Relaxed crystal structures

PtCd4 (Im-3m), relaxed in r2SCAN:
{"group": "Im-3m", "cell": {"a": 6.227}, "sites": [["Pt", "2a", 0, 0, 0], ["Cd", "8c", 0.25, 0.25, 0.25]]}

IrCd4 (Im-3m), relaxed in r2SCAN:
{"group": "Im-3m", "cell": {"a": 6.22}, "sites": [["Ir", "2a", 0, 0, 0], ["Cd", "8c", 0.25, 0.25, 0.25]]}

NiZn4 (Im-3m), relaxed in r2SCAN:
{"group": "Im-3m", "cell": {"a": 5.459}, "sites": [["Ni", "2a", 0, 0, 0], ["Zn", "8c", 0.25, 0.25, 0.25]]}

NiCd4 (Im-3m), relaxed in r2SCAN:
{"group": "Im-3m", "cell": {"a": 6.021}, "sites": [["Ni", "2a", 0, 0, 0], ["Cd", "8c", 0.25, 0.25, 0.25]]}

NiCd4 (Im-3m), relaxed in revTPSS:
{"group": "Im-3m", "cell": {"a": 5.97}, "sites": [["Ni", "2a", 0, 0, 0], ["Cd", "8c", 0.25, 0.25, 0.25]]}

NbIn4 (Im-3m), relaxed in r2SCAN:
{"group": "Im-3m", "cell": {"a": 6.524}, "sites": [["Nb", "2a", 0, 0, 0], ["In", "8c", 0.25, 0.25, 0.25]]}

CrGa4 (Im-3m), relaxed in r2SCAN:
{"group": "Im-3m", "cell": {"a": 5.601}, "sites": [["Cr", "2a", 0, 0, 0], ["Ga", "8c", 0.25, 0.25, 0.25]]}
